Relaxed structures from a DFT study of these cases:
- bis(ethylbenzene)molybdenum adsorbed on a full inhibitor layer of acetic acid (bound by AcOH → C2H3O2* + ½ H2; 5.6 per nm²) on bare TiN(100)
- the reaction [C2H3O2]* + Mo(PhEt)2 → [C2H3O2]Mo(PhEt)* + PhEt (Mo(PhEt)2 = bis(ethylbenzene)molybdenum) at a full inhibitor layer of acetic acid (bound by AcOH → C2H3O2* + ½ H2; 5.6 per nm²) on bare TiN(100)
- the reaction Mo(PhEt)2 → Mo(PhEt)* + PhEt* (Mo(PhEt)2 = bis(ethylbenzene)molybdenum) at a full inhibitor layer of acetic acid (bound by AcOH → C2H3O2* + ½ H2; 5.6 per nm²) on bare TiN(100)
- bis(ethylbenzene)molybdenum adsorbed on a full inhibitor layer of acetic acid (bound by AcOH → C2H3O2* + ½ H2; 5.6 per nm²), less one molecule per cell, on bare TiN(100)
- the reaction Mo(PhEt)2 → Mo(PhEt)* + PhEt* (Mo(PhEt)2 = bis(ethylbenzene)molybdenum) at a full inhibitor layer of acetic acid (bound by AcOH → C2H3O2* + ½ H2; 5.6 per nm²), less one molecule per cell, on bare TiN(100)
- the reaction [C2H3O2]* + Mo(PhEt)2 → [C2H3O2]Mo(PhEt)* + PhEt (Mo(PhEt)2 = bis(ethylbenzene)molybdenum) at a full inhibitor layer of acetic acid (bound by AcOH → C2H3O2* + ½ H2; 5.6 per nm²), less one molecule per cell, on bare TiN(100)

They can include metastable forms and reference structures, such as a clean host or a free molecule. Learned potentials proposed many of the starting structures, and made any amorphous part.

A slab (C34H47MoN80O18Ti80), relaxed in r2SCAN+rVV10 with the first 80 atoms held:
260
Lattice="13.3585 0 0 0 13.3585 0 0 0 30" pbc="T T F"
N 0 0 6
N 6.679 0 6
Ti 4.676 0.668 6
Ti 11.355 0.668 6
N 2.672 1.336 6
N 9.351 1.336 6
Ti 0.668 2.004 6
Ti 7.347 2.004 6
N 5.343 2.672 6
N 12.023 2.672 6
Ti 3.34 3.34 6
Ti 10.019 3.34 6
N 1.336 4.008 6
N 8.015 4.008 6
Ti 6.011 4.676 6
Ti 12.691 4.676 6
N 4.008 5.343 6
N 10.687 5.343 6
Ti 2.004 6.011 6
Ti 8.683 6.011 6
N 0 6.679 6
N 6.679 6.679 6
Ti 4.676 7.347 6
Ti 11.355 7.347 6
N 2.672 8.015 6
N 9.351 8.015 6
Ti 0.668 8.683 6
Ti 7.347 8.683 6
N 5.343 9.351 6
N 12.023 9.351 6
Ti 3.34 10.019 6
Ti 10.019 10.019 6
N 1.336 10.687 6
N 8.015 10.687 6
Ti 6.011 11.355 6
Ti 12.691 11.355 6
N 4.008 12.023 6
N 10.687 12.023 6
Ti 2.004 12.691 6
Ti 8.683 12.691 6
Ti 0 0 8.112
Ti 6.679 0 8.112
N 4.676 0.668 8.112
N 11.355 0.668 8.112
Ti 2.672 1.336 8.112
Ti 9.351 1.336 8.112
N 0.668 2.004 8.112
N 7.347 2.004 8.112
Ti 5.343 2.672 8.112
Ti 12.023 2.672 8.112
N 3.34 3.34 8.112
N 10.019 3.34 8.112
Ti 1.336 4.008 8.112
Ti 8.015 4.008 8.112
N 6.011 4.676 8.112
N 12.691 4.676 8.112
Ti 4.008 5.343 8.112
Ti 10.687 5.343 8.112
N 2.004 6.011 8.112
N 8.683 6.011 8.112
Ti 0 6.679 8.112
Ti 6.679 6.679 8.112
N 4.676 7.347 8.112
N 11.355 7.347 8.112
Ti 2.672 8.015 8.112
Ti 9.351 8.015 8.112
N 0.668 8.683 8.112
N 7.347 8.683 8.112
Ti 5.343 9.351 8.112
Ti 12.023 9.351 8.112
N 3.34 10.019 8.112
N 10.019 10.019 8.112
Ti 1.336 10.687 8.112
Ti 8.015 10.687 8.112
N 6.011 11.355 8.112
N 12.691 11.355 8.112
Ti 4.008 12.023 8.112
Ti 10.687 12.023 8.112
N 2.004 12.691 8.112
N 8.683 12.691 8.112
Ti 11.364 0.643 10.236
Ti 4.671 0.671 10.221
N 9.354 1.33 10.242
Ti 0.678 2.003 10.221
Ti 7.34 1.997 10.217
N 5.344 2.673 10.246
N 12.021 2.672 10.245
Ti 3.344 3.349 10.22
Ti 10.011 3.36 10.236
Ti 6.023 4.675 10.214
Ti 12.697 4.692 10.245
Ti 2 6.014 10.225
Ti 8.684 6.001 10.228
Ti 11.358 7.335 10.23
Ti 4.667 7.357 10.221
Ti 0.666 8.686 10.229
Ti 7.348 8.678 10.225
Ti 3.34 10.026 10.232
Ti 10.017 10.016 10.224
Ti 6.01 11.354 10.215
Ti 12.691 11.358 10.22
Ti 2 12.701 10.224
Ti 8.676 12.67 10.234
N 0.002 0.002 10.256
N 2.674 1.344 10.256
N 1.335 4.01 10.257
N 8.016 4 10.257
N 4.01 5.35 10.251
N 10.689 5.343 10.265
N 0.003 6.684 10.265
N 6.677 6.679 10.253
N 2.668 8.022 10.256
N 9.352 8.008 10.256
N 12.021 9.349 10.254
N 5.342 9.353 10.255
N 1.338 10.692 10.256
N 8.013 10.679 10.253
N 4.005 12.026 10.251
N 10.684 12.015 10.258
N 6.678 13.355 10.255
Ti 9.354 1.314 12.232
Ti 12.015 2.671 12.233
N 6.015 4.674 12.247
N 6.007 11.355 12.246
N 12.69 11.358 12.25
N 4.665 0.703 12.279
N 0.644 1.997 12.302
N 7.363 1.969 12.292
Ti 5.362 2.676 12.347
N 3.374 3.362 12.277
Ti 4.016 5.35 12.349
N 2.019 5.996 12.287
N 8.654 5.987 12.298
N 4.662 7.379 12.285
N 11.38 7.357 12.299
N 7.355 8.647 12.287
N 0.657 8.719 12.297
N 9.99 9.993 12.287
N 2.028 12.719 12.29
Ti 13.354 0.003 12.37
N 11.352 0.667 12.385
Ti 2.672 1.36 12.367
N 10.019 3.324 12.38
Ti 1.337 4.008 12.369
Ti 8.018 3.986 12.37
N 12.693 4.669 12.392
Ti 10.687 5.345 12.387
Ti 0.013 6.68 12.389
Ti 6.673 6.666 12.356
Ti 2.666 8.038 12.366
Ti 9.345 7.999 12.362
Ti 5.344 9.359 12.365
Ti 12.023 9.351 12.357
N 3.34 10.032 12.36
Ti 1.336 10.708 12.365
Ti 8.013 10.675 12.36
Ti 4.001 12.036 12.355
Ti 10.689 12.009 12.372
N 8.679 12.683 12.373
Ti 6.667 13.348 12.365
O 2.638 1.744 14.404
O 5.652 2.848 14.386
O 1.633 3.753 14.361
O 7.688 3.802 14.414
O 4.306 5.579 14.374
O 10.476 5.678 14.417
O 6.322 6.571 14.395
O 0.338 6.897 14.411
O 9.453 7.683 14.383
O 2.349 7.903 14.38
O 5.696 9.504 14.393
O 11.834 9.616 14.383
O 7.725 10.473 14.379
O 1.204 11.048 14.389
O 10.826 11.623 14.388
O 4.24 12.253 14.379
O 0.202 13.061 14.397
O 6.257 13.233 14.37
C 2.334 2.859 14.922
C 5.239 6.218 14.943
C 5.205 12.835 14.947
C 6.644 3.359 14.978
C 9.899 6.655 14.973
C 1.324 7.457 14.97
C 6.737 9.938 14.961
C 11.236 10.571 14.956
C 0.777 12.085 14.966
H 8.794 12.834 15.101
H 10.131 1.639 15.248
H 12.457 3.803 15.394
C 8.802 0.099 15.994
H 10.952 0.297 16.024
H 7.915 0.732 15.965
H 3.84 3.73 16.008
C 10.069 0.939 16.092
H 13.268 1.528 16.087
C 2.913 3.209 16.254
H 4.524 7.61 16.32
C 12.852 3.636 16.39
C 5.009 6.631 16.368
C 10.949 10.429 16.423
C 5.093 13.103 16.42
H 4.861 0.807 16.533
C 6.588 3.436 16.48
H 9.344 3.551 16.481
C 9.674 6.583 16.455
C 1.285 7.595 16.465
C 6.834 9.787 16.453
H 9.94 10.015 16.503
C 0.979 12.195 16.451
H 8.623 6.31 16.602
H 7.353 8.845 16.648
H 1.756 12.946 16.617
H 3.137 2.325 16.846
C 13.31 2.358 16.785
H 5.564 3.4 16.838
H 2.263 3.892 16.796
H 7.088 4.337 16.833
H 0.279 7.869 16.782
H 2.011 8.333 16.798
H 7.126 2.584 16.898
H 10.305 5.825 16.913
H 4.338 5.94 16.875
H 1.522 6.624 16.907
H 5.949 6.737 16.907
H 9.832 7.559 16.913
H 5.847 9.742 16.907
H 11.651 9.743 16.894
H 7.425 10.597 16.877
H 1.295 11.244 16.874
H 10.952 11.4 16.915
H 4.296 12.511 16.864
H 0.067 12.553 16.932
H 8.717 12.797 16.863
H 6.044 12.917 16.917
H 12.516 5.679 16.967
C 12.879 4.716 17.302
C 10.084 1.721 17.371
C 9.634 3.07 17.409
C 0.454 2.174 18.1
Mo 11.713 2.996 18.243
H 0.8 1.197 18.417
H 10.878 0.093 18.562
C 10.51 1.114 18.584
C 9.608 3.786 18.635
C 0.015 4.549 18.626
H 12.136 7.13 18.592
H 9.267 4.814 18.654
C 0.491 3.264 19.006
H 1.004 6.279 19.377
C 0.092 5.705 19.589
C 12.25 6.644 19.562
C 10.517 1.836 19.804
C 10.059 3.176 19.83
H 11.332 6.089 19.765
H 0.863 3.113 20.014
H 12.359 7.429 20.312
H 0.216 5.301 20.598
H 10.871 1.363 20.712
H 10.059 3.734 20.759

A slab (C18H27N80O18Ti80), relaxed in r2SCAN+rVV10 with the first 80 atoms held:
223
Lattice="13.3585 0 0 0 13.3585 0 0 0 25" pbc="T T F"
N 0 0 6
N 6.679 0 6
Ti 4.676 0.668 6
Ti 11.355 0.668 6
N 2.672 1.336 6
N 9.351 1.336 6
Ti 0.668 2.004 6
Ti 7.347 2.004 6
N 5.343 2.672 6
N 12.023 2.672 6
Ti 3.34 3.34 6
Ti 10.019 3.34 6
N 1.336 4.008 6
N 8.015 4.008 6
Ti 6.011 4.676 6
Ti 12.691 4.676 6
N 4.008 5.343 6
N 10.687 5.343 6
Ti 2.004 6.011 6
Ti 8.683 6.011 6
N 0 6.679 6
N 6.679 6.679 6
Ti 4.676 7.347 6
Ti 11.355 7.347 6
N 2.672 8.015 6
N 9.351 8.015 6
Ti 0.668 8.683 6
Ti 7.347 8.683 6
N 5.343 9.351 6
N 12.023 9.351 6
Ti 3.34 10.019 6
Ti 10.019 10.019 6
N 1.336 10.687 6
N 8.015 10.687 6
Ti 6.011 11.355 6
Ti 12.691 11.355 6
N 4.008 12.023 6
N 10.687 12.023 6
Ti 2.004 12.691 6
Ti 8.683 12.691 6
Ti 0 0 8.112
Ti 6.679 0 8.112
N 4.676 0.668 8.112
N 11.355 0.668 8.112
Ti 2.672 1.336 8.112
Ti 9.351 1.336 8.112
N 0.668 2.004 8.112
N 7.347 2.004 8.112
Ti 5.343 2.672 8.112
Ti 12.023 2.672 8.112
N 3.34 3.34 8.112
N 10.019 3.34 8.112
Ti 1.336 4.008 8.112
Ti 8.015 4.008 8.112
N 6.011 4.676 8.112
N 12.691 4.676 8.112
Ti 4.008 5.343 8.112
Ti 10.687 5.343 8.112
N 2.004 6.011 8.112
N 8.683 6.011 8.112
Ti 0 6.679 8.112
Ti 6.679 6.679 8.112
N 4.676 7.347 8.112
N 11.355 7.347 8.112
Ti 2.672 8.015 8.112
Ti 9.351 8.015 8.112
N 0.668 8.683 8.112
N 7.347 8.683 8.112
Ti 5.343 9.351 8.112
Ti 12.023 9.351 8.112
N 3.34 10.019 8.112
N 10.019 10.019 8.112
Ti 1.336 10.687 8.112
Ti 8.015 10.687 8.112
N 6.011 11.355 8.112
N 12.691 11.355 8.112
Ti 4.008 12.023 8.112
Ti 10.687 12.023 8.112
N 2.004 12.691 8.112
N 8.683 12.691 8.112
Ti 11.365 0.642 10.232
Ti 4.672 0.67 10.223
N 9.354 1.331 10.238
Ti 0.68 2.003 10.219
Ti 7.338 1.998 10.214
N 5.343 2.673 10.247
N 12.022 2.672 10.242
Ti 3.343 3.349 10.224
Ti 10.011 3.361 10.229
Ti 6.02 4.676 10.212
Ti 12.698 4.692 10.241
Ti 2.001 6.013 10.228
Ti 8.683 6.003 10.226
Ti 11.358 7.338 10.23
Ti 4.665 7.356 10.225
Ti 0.667 8.688 10.231
Ti 7.347 8.678 10.226
Ti 3.34 10.025 10.236
Ti 10.017 10.016 10.224
Ti 6.011 11.353 10.217
Ti 12.692 11.357 10.22
Ti 2.003 12.699 10.225
Ti 8.676 12.669 10.23
N 0.003 0.001 10.255
N 2.675 1.343 10.253
N 1.336 4.009 10.26
N 8.015 4.001 10.253
N 4.009 5.349 10.253
N 10.689 5.345 10.262
N 0.003 6.684 10.263
N 6.676 6.68 10.252
N 2.667 8.021 10.261
N 9.352 8.008 10.258
N 12.021 9.35 10.257
N 5.342 9.352 10.257
N 1.339 10.692 10.258
N 8.013 10.679 10.254
N 4.007 12.026 10.256
N 10.684 12.016 10.257
N 6.679 13.355 10.253
Ti 9.357 1.318 12.224
Ti 12.015 2.672 12.229
N 6.014 4.673 12.244
N 6.012 11.355 12.248
N 12.689 11.36 12.25
N 4.67 0.704 12.286
N 0.644 1.995 12.295
N 7.365 1.97 12.286
Ti 5.359 2.676 12.35
N 3.369 3.36 12.294
N 2.017 5.991 12.292
N 8.654 5.987 12.295
N 4.66 7.377 12.29
N 11.378 7.359 12.298
N 7.355 8.646 12.287
N 0.655 8.72 12.3
N 9.989 9.994 12.288
N 2.033 12.717 12.288
Ti 13.352 0.003 12.37
N 11.352 0.669 12.379
Ti 2.676 1.36 12.362
N 10.02 3.325 12.367
Ti 1.34 4.003 12.375
Ti 8.018 3.988 12.363
N 12.691 4.669 12.377
Ti 4.013 5.348 12.355
Ti 10.687 5.341 12.383
Ti 0.007 6.679 12.384
Ti 6.671 6.665 12.357
Ti 2.662 8.036 12.377
Ti 9.345 7.995 12.368
Ti 5.343 9.357 12.369
Ti 12.02 9.357 12.365
N 3.341 10.031 12.368
Ti 1.34 10.708 12.371
Ti 8.014 10.675 12.364
Ti 4.012 12.04 12.366
Ti 10.683 12.016 12.374
N 8.681 12.686 12.365
Ti 6.679 13.351 12.362
O 2.58 1.692 14.399
O 5.664 2.827 14.383
O 1.539 3.687 14.396
O 7.7 3.782 14.392
O 4.308 5.55 14.381
O 10.481 5.666 14.398
O 6.326 6.544 14.388
O 0.328 6.861 14.389
O 9.457 7.668 14.393
O 2.339 7.866 14.397
O 5.7 9.487 14.394
O 11.821 9.654 14.38
O 7.727 10.459 14.379
O 1.214 11.058 14.386
O 10.801 11.656 14.391
O 4.309 12.268 14.383
O 0.209 13.067 14.386
O 6.338 13.236 14.388
C 5.26 6.158 14.95
C 2.127 2.725 14.97
C 6.69 3.281 14.964
C 9.916 6.638 14.97
C 1.335 7.356 14.972
C 6.748 9.909 14.96
C 11.234 10.613 14.959
C 0.791 12.101 14.959
C 5.285 12.827 14.958
C 5.088 6.49 16.403
H 4.601 7.469 16.436
C 6.862 9.723 16.446
C 11.001 10.485 16.436
C 1.031 12.224 16.436
C 5.166 13.052 16.438
C 2.328 2.852 16.453
C 6.731 3.187 16.465
C 9.729 6.553 16.458
C 1.345 7.295 16.472
H 4.631 0.638 16.573
H 3.177 3.524 16.606
H 8.685 6.278 16.635
H 7.403 8.787 16.611
H 10.038 9.982 16.558
H 1.971 12.77 16.557
H 7.18 2.225 16.726
H 1.682 6.294 16.757
H 2.552 1.888 16.904
H 5.726 3.216 16.881
H 1.453 3.305 16.917
H 7.354 3.976 16.881
H 4.438 5.769 16.896
H 10.375 5.793 16.89
H 6.049 6.565 16.908
H 0.336 7.431 16.858
H 9.903 7.525 16.919
H 2.029 8.031 16.886
H 5.88 9.645 16.908
H 11.773 9.872 16.897
H 7.44 10.533 16.887
H 1.143 11.243 16.893
H 10.937 11.465 16.906
H 4.582 12.257 16.899
H 0.236 12.797 16.91
H 6.148 13.137 16.9

A slab (C34H47MoN80O18Ti80), relaxed in r2SCAN+rVV10 with the first 80 atoms held:
260
Lattice="13.3585 0 0 0 13.3585 0 0 0 30" pbc="T T F"
N 0 0 6
N 6.679 0 6
Ti 4.676 0.668 6
Ti 11.355 0.668 6
N 2.672 1.336 6
N 9.351 1.336 6
Ti 0.668 2.004 6
Ti 7.347 2.004 6
N 5.343 2.672 6
N 12.023 2.672 6
Ti 3.34 3.34 6
Ti 10.019 3.34 6
N 1.336 4.008 6
N 8.015 4.008 6
Ti 6.011 4.676 6
Ti 12.691 4.676 6
N 4.008 5.343 6
N 10.687 5.343 6
Ti 2.004 6.011 6
Ti 8.683 6.011 6
N 0 6.679 6
N 6.679 6.679 6
Ti 4.676 7.347 6
Ti 11.355 7.347 6
N 2.672 8.015 6
N 9.351 8.015 6
Ti 0.668 8.683 6
Ti 7.347 8.683 6
N 5.343 9.351 6
N 12.023 9.351 6
Ti 3.34 10.019 6
Ti 10.019 10.019 6
N 1.336 10.687 6
N 8.015 10.687 6
Ti 6.011 11.355 6
Ti 12.691 11.355 6
N 4.008 12.023 6
N 10.687 12.023 6
Ti 2.004 12.691 6
Ti 8.683 12.691 6
Ti 0 0 8.112
Ti 6.679 0 8.112
N 4.676 0.668 8.112
N 11.355 0.668 8.112
Ti 2.672 1.336 8.112
Ti 9.351 1.336 8.112
N 0.668 2.004 8.112
N 7.347 2.004 8.112
Ti 5.343 2.672 8.112
Ti 12.023 2.672 8.112
N 3.34 3.34 8.112
N 10.019 3.34 8.112
Ti 1.336 4.008 8.112
Ti 8.015 4.008 8.112
N 6.011 4.676 8.112
N 12.691 4.676 8.112
Ti 4.008 5.343 8.112
Ti 10.687 5.343 8.112
N 2.004 6.011 8.112
N 8.683 6.011 8.112
Ti 0 6.679 8.112
Ti 6.679 6.679 8.112
N 4.676 7.347 8.112
N 11.355 7.347 8.112
Ti 2.672 8.015 8.112
Ti 9.351 8.015 8.112
N 0.668 8.683 8.112
N 7.347 8.683 8.112
Ti 5.343 9.351 8.112
Ti 12.023 9.351 8.112
N 3.34 10.019 8.112
N 10.019 10.019 8.112
Ti 1.336 10.687 8.112
Ti 8.015 10.687 8.112
N 6.011 11.355 8.112
N 12.691 11.355 8.112
Ti 4.008 12.023 8.112
Ti 10.687 12.023 8.112
N 2.004 12.691 8.112
N 8.683 12.691 8.112
Ti 11.365 0.648 10.248
Ti 4.674 0.669 10.222
N 9.355 1.33 10.246
Ti 0.671 2.003 10.229
Ti 7.342 1.996 10.218
N 5.344 2.672 10.244
N 12.021 2.67 10.248
Ti 3.343 3.347 10.219
Ti 10.017 3.354 10.237
Ti 6.017 4.676 10.209
Ti 12.695 4.683 10.249
Ti 2 6.013 10.225
Ti 8.68 6.002 10.222
Ti 11.358 7.336 10.223
Ti 4.665 7.357 10.222
Ti 0.669 8.688 10.224
Ti 7.346 8.681 10.224
N 12.021 9.35 10.249
Ti 3.342 10.026 10.233
Ti 10.016 10.018 10.224
Ti 6.013 11.356 10.217
Ti 12.689 11.361 10.221
Ti 2.002 12.7 10.225
Ti 8.68 12.67 10.237
N 0.002 0.002 10.261
N 2.674 1.343 10.254
N 1.335 4.008 10.258
N 8.015 4 10.252
N 4.008 5.349 10.25
N 10.688 5.343 10.258
N 0.003 6.682 10.26
N 6.675 6.681 10.251
N 2.668 8.021 10.257
N 9.351 8.009 10.255
N 5.342 9.353 10.255
N 1.338 10.692 10.254
N 8.013 10.68 10.255
N 4.007 12.026 10.254
N 10.684 12.017 10.268
N 6.681 13.355 10.256
Ti 9.358 1.311 12.241
N 6.011 4.676 12.238
N 6.011 11.356 12.249
N 4.671 0.702 12.285
N 0.65 1.996 12.307
N 7.363 1.971 12.294
Ti 5.355 2.675 12.341
Ti 12.017 2.677 12.264
N 3.373 3.359 12.281
N 2.019 5.994 12.289
N 8.65 5.99 12.288
N 4.659 7.378 12.286
N 11.376 7.356 12.29
N 7.353 8.648 12.287
N 0.658 8.717 12.291
Ti 12.03 9.348 12.347
N 9.989 9.991 12.285
N 12.69 11.358 12.252
N 2.034 12.715 12.287
N 11.353 0.662 12.397
Ti 2.675 1.358 12.361
N 10.01 3.329 12.364
Ti 1.348 4.005 12.364
Ti 8.01 3.99 12.358
N 12.693 4.674 12.385
Ti 4.016 5.35 12.351
Ti 10.682 5.353 12.368
Ti 0.007 6.674 12.376
Ti 6.672 6.667 12.354
Ti 2.66 8.034 12.37
Ti 9.343 8 12.359
Ti 5.342 9.356 12.363
N 3.342 10.03 12.361
Ti 1.341 10.704 12.361
Ti 8.011 10.675 12.366
Ti 4.012 12.038 12.361
Ti 10.688 12.006 12.399
N 8.681 12.682 12.375
Ti 6.675 13.351 12.367
Ti 13.353 13.356 12.381
O 11.839 9.585 14.347
O 2.623 1.712 14.408
O 5.634 2.845 14.376
O 1.636 3.732 14.381
O 7.657 3.829 14.383
O 4.303 5.57 14.38
O 10.443 5.662 14.383
O 6.314 6.574 14.388
O 0.322 6.872 14.386
O 9.423 7.665 14.391
O 2.328 7.886 14.397
O 5.677 9.51 14.391
O 7.705 10.483 14.384
O 1.231 11.033 14.371
O 10.787 11.566 14.421
O 4.284 12.273 14.383
O 0.25 13.055 14.406
O 6.308 13.253 14.407
H 11.23 3.372 14.593
H 12.734 2.404 14.774
C 5.231 6.223 14.939
C 11.167 10.479 14.94
C 2.26 2.794 14.954
C 6.633 3.351 14.959
C 9.84 6.614 14.956
C 1.31 7.405 14.969
C 6.699 9.982 14.963
C 0.856 12.089 14.955
C 5.235 12.873 14.96
H 9.261 2.34 15.154
C 11.918 2.915 15.313
H 13.052 4.744 15.546
C 9.775 1.673 15.841
C 11.156 1.87 16.078
C 12.508 4.032 16.165
H 8.017 0.479 16.257
H 4.434 7.593 16.292
H 4.471 0.767 16.448
C 2.647 3.011 16.389
H 3.695 3.319 16.377
C 9.611 6.468 16.433
C 4.998 6.658 16.356
C 10.794 10.198 16.365
C 1.162 12.205 16.421
C 5.042 13.194 16.415
C 9.063 0.637 16.493
C 6.627 3.405 16.456
C 1.268 7.438 16.47
C 6.74 9.946 16.466
H 9.73 10.397 16.49
H 11.024 9.165 16.613
H 1.688 13.146 16.589
H 11.7 4.551 16.679
H 9.39 5.423 16.654
H 1.771 11.367 16.75
H 7.542 2.943 16.839
H 2.053 3.803 16.838
H 6.647 4.452 16.768
H 1.612 6.467 16.839
H 8.808 7.122 16.766
H 0.244 7.583 16.809
H 7.399 9.126 16.764
H 7.172 10.872 16.845
H 5.754 2.909 16.87
H 13.184 3.624 16.919
H 4.392 5.93 16.894
H 5.937 6.853 16.872
H 1.922 8.216 16.858
H 5.75 9.779 16.883
H 4.454 12.419 16.904
H 5.991 13.349 16.926
C 11.811 1.038 17.016
H 2.566 2.088 16.964
H 10.531 6.735 16.96
H 11.338 10.871 17.027
H 0.228 12.24 16.985
H 12.867 1.19 17.214
C 9.732 13.155 17.409
C 11.108 0 17.677
H 9.193 12.367 17.921
Mo 10.039 1.912 18.155
H 8.38 4.528 18.441
H 11.617 12.735 18.404
H 10.838 4.847 18.732
C 8.961 3.782 18.968
C 10.355 3.963 19.134
H 13.011 3.815 19.241
H 7.261 2.483 19.341
C 8.326 2.629 19.482
C 11.136 3.003 19.83
H 13.123 2.27 20.072
C 12.601 3.232 20.07
C 9.091 1.659 20.178
C 10.484 1.859 20.362
H 8.617 0.767 20.57
H 11.072 1.108 20.881
C 12.852 3.961 21.391
H 12.349 4.931 21.399
H 0.56 4.129 21.552
H 12.467 3.383 22.233
